Relaxed structures: Aea2 Si2CN4(100) on Fm-3m BaS(100)

3 cells of Si2CN4(100) on 5 of BaS(100), with [013] along [01-3]; the film is strained by +2.5% and −1.5% in the plane and −1.2% along its normal. The learned potential PET-MAD placed the film on the substrate, for up to three pairs of terminations. DFT then relaxed up to 6 Å on each side of the interface, with the rest of the substrate held and the rest of the film rigid, and the same atoms of each slab alone.

The interface (30 Ba, 21 C, 84 N, 30 S and 42 Si atoms), relaxed in r2SCAN+rVV10:
207
Lattice="4.517 9.034 0 -9.034 4.517 0 0 0 50.4" pbc="T T F"
Ba -2.255 2.259 7.345
Ba -6.772 6.776 7.345
Ba -2.255 6.776 7.345
Ba 2.262 6.776 7.345
Ba -2.255 11.293 7.345
S -9.032 4.519 7.351
S -4.515 4.519 7.351
S 0.002 4.519 7.351
S -4.515 9.036 7.351
S 0.002 9.036 7.351
S -2.257 2.264 10.477
Ba -9.03 4.521 10.485
Ba -4.513 4.521 10.485
Ba 0.004 4.521 10.485
S -6.774 6.781 10.477
S -2.257 6.781 10.477
S 2.26 6.781 10.477
Ba -4.513 9.038 10.485
Ba 0.004 9.038 10.485
S -2.257 11.298 10.477
S 0 0 13.693
Ba -2.259 2.259 13.693
S -4.517 4.517 13.693
S 0 4.517 13.693
Ba -6.775 6.776 13.693
Ba -2.259 6.776 13.693
Ba 2.259 6.776 13.693
S -4.517 9.034 13.693
S 0 9.034 13.693
Ba -2.258 11.293 13.693
Ba 0 0 16.887
S -2.259 2.259 16.887
Ba -4.517 4.517 16.887
Ba 0 4.517 16.887
S -6.775 6.776 16.887
S -2.259 6.776 16.887
S 2.259 6.776 16.887
Ba -4.517 9.034 16.887
Ba 0 9.034 16.887
S -2.258 11.293 16.887
S 0.032 9.019 19.931
S -4.542 4.516 20.048
Ba -2.212 2.268 20.061
Ba -6.758 6.764 20.118
Ba -2.281 6.769 20.076
Ba 2.262 6.793 20.088
Ba -2.305 11.303 20.051
S -9.028 4.525 20.194
S 0.076 4.53 20.16
S -4.588 9.038 20.198
Ba -0.153 9.159 23.011
S -2.153 2.196 23.114
S -2.267 6.781 23.123
S -2.378 11.321 23.092
Ba -4.387 4.349 23.249
Ba -0.115 4.536 23.439
Ba -4.467 9.086 23.527
Ba -8.938 4.565 23.552
S -6.61 6.786 23.579
S 2.082 7.023 23.694
N 1.757 4.701 25.515
N 0.183 9.22 25.536
N -5.619 4.712 25.576
Si -5.912 6.346 25.616
Si 1.854 6.341 25.75
N -4.448 7.306 25.885
C -3.303 7.523 26.243
N -0.589 3.371 26.328
N -3.562 12.523 26.366
C -1.657 2.837 26.527
N 3.284 6.965 26.538
C -4.643 11.972 26.473
N -2.185 7.846 26.587
Si -0.494 8.159 26.633
Si 0.352 10.477 26.578
N -2.761 2.36 26.708
Si 1.106 3.742 26.695
Si -6.37 3.759 26.694
N -7.084 6.773 26.849
N 0.463 6.765 26.828
N -1.098 11.291 27.004
N -0.144 9.227 28.135
N -6.346 4.516 28.276
N 1.156 4.501 28.266
Si -7.203 5.983 28.385
Si 0.301 5.98 28.377
Si -1.29 10.526 28.528
N 0.172 1.223 28.766
N -1.354 5.727 28.759
C -2.48 5.31 28.922
C -0.932 0.784 28.97
C -4.008 9.739 29.028
N -2.847 10.091 28.975
N -3.621 4.939 29.088
N -5.165 9.425 29.093
N 2.458 9.427 29.176
Si -5.129 4.201 29.437
Si -6.674 8.681 29.436
Si 0.947 8.716 29.445
N -4.973 2.502 29.636
N -6.472 6.994 29.595
N 1.034 7.009 29.584
N -5.75 4.738 30.951
N 1.778 4.738 30.951
N 0.272 9.255 30.951
Si -5.911 6.435 31.132
Si 1.617 6.435 31.132
Si 0.112 10.952 31.132
N -2.85 2.548 31.493
N -4.355 7.065 31.493
N 3.173 7.065 31.493
C -1.757 3.047 31.633
C -3.262 7.564 31.633
C -4.768 12.081 31.633
N -0.687 3.604 31.762
N -2.192 8.121 31.762
N -3.698 12.638 31.762
Si -6.54 3.744 32.123
Si 0.989 3.744 32.123
Si -0.517 8.261 32.123
N -7.143 6.802 32.295
N 0.385 6.802 32.295
N -1.121 11.319 32.295
N -6.392 4.545 33.657
N 1.136 4.545 33.657
N -0.37 9.062 33.657
Si -7.292 6.003 33.828
Si 0.237 6.003 33.828
Si -1.269 10.52 33.828
N 0.062 1.351 34.178
N -1.444 5.869 34.178
N -2.949 10.386 34.178
C -1.016 0.806 34.314
C -2.522 5.323 34.314
C -4.028 9.84 34.314
N -3.613 4.828 34.458
N -5.119 9.345 34.458
N 2.409 9.345 34.458
Si -5.158 4.179 34.814
Si -6.663 8.696 34.814
Si 0.865 8.696 34.814
N -6.501 7 34.995
N 1.027 7 34.995
N -0.479 11.517 34.995
N -5.75 4.738 36.335
N 1.778 4.738 36.335
N 0.272 9.255 36.335
Si -5.911 6.435 36.516
Si 1.617 6.435 36.516
Si 0.112 10.952 36.516
N -2.85 2.548 36.876
N -4.355 7.065 36.876
N 3.173 7.065 36.876
C -1.757 3.047 37.016
C -3.262 7.564 37.016
C -4.768 12.081 37.016
N -0.687 3.604 37.145
N -2.192 8.121 37.145
N -3.698 12.638 37.145
Si -6.54 3.744 37.507
Si 0.989 3.744 37.507
Si -0.517 8.261 37.507
N -7.143 6.802 37.678
N 0.385 6.802 37.678
N -1.121 11.319 37.678
N -6.378 4.551 39.029
N 1.151 4.552 39.029
N -0.355 9.069 39.029
Si -7.273 6.006 39.21
Si 0.255 6.006 39.21
Si -1.25 10.523 39.21
N 0.106 1.224 39.591
N -1.4 5.74 39.591
N -2.906 10.257 39.591
C -1.018 0.803 39.748
C -2.524 5.32 39.748
C -4.029 9.837 39.748
N -3.666 4.961 39.917
N -5.171 9.478 39.917
N 2.357 9.478 39.917
Si -5.163 4.2 40.215
Si -6.669 8.717 40.215
Si 0.86 8.717 40.215
N -4.999 2.498 40.379
N -6.504 7.015 40.379
N 1.024 7.015 40.379
N -5.884 4.724 41.724
N 1.644 4.724 41.724
N 0.138 9.241 41.724
Si -6.108 6.412 41.995
Si 1.42 6.412 41.995
Si -0.086 10.929 41.995
N -3.045 2.561 42.383
C -1.94 3 42.437
N -4.551 7.078 42.383
N 2.977 7.078 42.383
C -3.445 7.517 42.437
C -4.951 12.034 42.437
Si -6.706 3.447 42.507
Si 0.822 3.447 42.507
N -0.839 3.542 42.476
Si -0.683 7.964 42.507
N -2.345 8.059 42.476
N -3.851 12.576 42.476
N -7.349 6.721 43.065
N 0.179 6.721 43.065
N -1.326 11.238 43.065

The strained slab of Aea2 Si2CN4(100) alone (21 C, 84 N and 42 Si atoms), relaxed in r2SCAN+rVV10:
147
Lattice="4.517 9.034 0 -9.034 4.517 0 0 0 30.72" pbc="T T F"
N -5.532 4.806 6.599
N 1.996 4.806 6.599
N 0.49 9.323 6.599
N -2.777 2.852 7.163
C -1.582 3.112 7.225
Si -5.567 6.32 7.15
Si 1.962 6.32 7.151
N -4.283 7.369 7.163
N 3.246 7.369 7.163
C -3.088 7.629 7.225
Si 0.456 10.837 7.151
C -4.593 12.146 7.225
N -0.432 3.429 7.285
N -1.938 7.946 7.285
N -3.443 12.463 7.285
Si -6.318 3.816 7.683
Si 1.21 3.816 7.683
Si -0.296 8.333 7.683
N -6.976 6.854 7.96
N 0.552 6.854 7.96
N -0.953 11.371 7.96
N -6.364 4.54 9.294
N 1.164 4.54 9.294
N -0.342 9.057 9.294
Si -7.259 5.997 9.461
Si 0.269 5.997 9.461
Si -1.236 10.514 9.461
N 0.114 1.211 9.753
N -1.392 5.728 9.752
N -2.898 10.245 9.753
C -1.01 0.792 9.933
C -2.516 5.309 9.933
C -4.022 9.826 9.933
N -3.656 4.938 10.104
N -5.161 9.454 10.104
N 2.367 9.454 10.104
Si -5.158 4.189 10.475
Si -6.664 8.706 10.475
Si 0.864 8.706 10.475
N -6.504 7.006 10.655
N 1.024 7.006 10.655
N -0.482 11.523 10.655
N -5.76 4.742 11.996
N 1.769 4.742 11.996
N 0.263 9.259 11.996
Si -5.92 6.439 12.177
Si 1.608 6.439 12.177
Si 0.103 10.956 12.177
N -2.859 2.553 12.537
N -4.364 7.07 12.537
N 3.164 7.07 12.537
C -1.766 3.051 12.678
C -3.271 7.568 12.678
C -4.777 12.085 12.678
N -0.696 3.608 12.806
N -2.202 8.125 12.806
N -3.707 12.642 12.806
Si -6.548 3.748 13.168
Si 0.98 3.748 13.168
Si -0.526 8.265 13.168
N -7.152 6.806 13.339
N 0.376 6.806 13.339
N -1.13 11.323 13.339
N -6.401 4.55 14.701
N 1.127 4.55 14.701
N -0.379 9.067 14.701
Si -7.301 6.008 14.873
Si 0.227 6.008 14.873
Si -1.278 10.525 14.873
N 0.053 1.356 15.222
N -1.453 5.873 15.222
N -2.958 10.39 15.222
C -1.025 0.81 15.359
C -2.531 5.327 15.359
C -4.037 9.844 15.359
N -3.622 4.832 15.502
N -5.128 9.349 15.502
N 2.4 9.349 15.502
Si -5.167 4.183 15.858
Si -6.673 8.7 15.858
Si 0.856 8.7 15.858
N -6.51 7.004 16.04
N 1.018 7.004 16.04
N -0.487 11.521 16.04
N -5.76 4.742 17.379
N 1.769 4.742 17.379
N 0.263 9.259 17.379
Si -5.92 6.439 17.56
Si 1.608 6.439 17.56
Si 0.103 10.956 17.56
N -2.859 2.553 17.92
N -4.364 7.07 17.92
N 3.164 7.07 17.92
C -1.766 3.051 18.061
C -3.271 7.568 18.061
C -4.777 12.085 18.061
N -0.696 3.608 18.19
N -2.202 8.125 18.19
N -3.707 12.642 18.19
Si -6.548 3.748 18.551
Si 0.98 3.748 18.551
Si -0.526 8.265 18.551
N -7.152 6.806 18.722
N 0.376 6.806 18.722
N -1.13 11.323 18.722
N -6.387 4.556 20.074
N 1.142 4.556 20.074
N -0.364 9.073 20.074
Si -7.282 6.01 20.254
Si 0.246 6.01 20.254
Si -1.26 10.527 20.254
N 0.097 1.228 20.636
N -1.409 5.745 20.636
N -2.915 10.262 20.636
C -1.027 0.807 20.792
C -2.533 5.324 20.792
C -4.038 9.841 20.792
N -3.675 4.965 20.962
N -5.18 9.482 20.962
N 2.348 9.482 20.962
Si -5.172 4.204 21.26
Si -6.678 8.721 21.26
Si 0.851 8.721 21.26
N -6.513 7.02 21.424
N 1.015 7.02 21.424
N -0.491 11.537 21.424
N -5.893 4.728 22.768
N 1.635 4.728 22.768
N 0.129 9.245 22.768
Si -6.117 6.416 23.039
Si 1.411 6.416 23.039
Si -0.095 10.933 23.039
N -3.054 2.565 23.427
N -4.56 7.082 23.427
N 2.968 7.082 23.427
C -1.948 3.005 23.481
N -0.848 3.546 23.52
C -3.454 7.521 23.481
N -2.354 8.063 23.52
C -4.96 12.039 23.481
N -3.86 12.58 23.52
Si -6.715 3.452 23.551
Si 0.813 3.452 23.551
Si -0.692 7.969 23.551
N -7.358 6.726 24.109
N 0.17 6.726 24.109
N -1.335 11.242 24.109
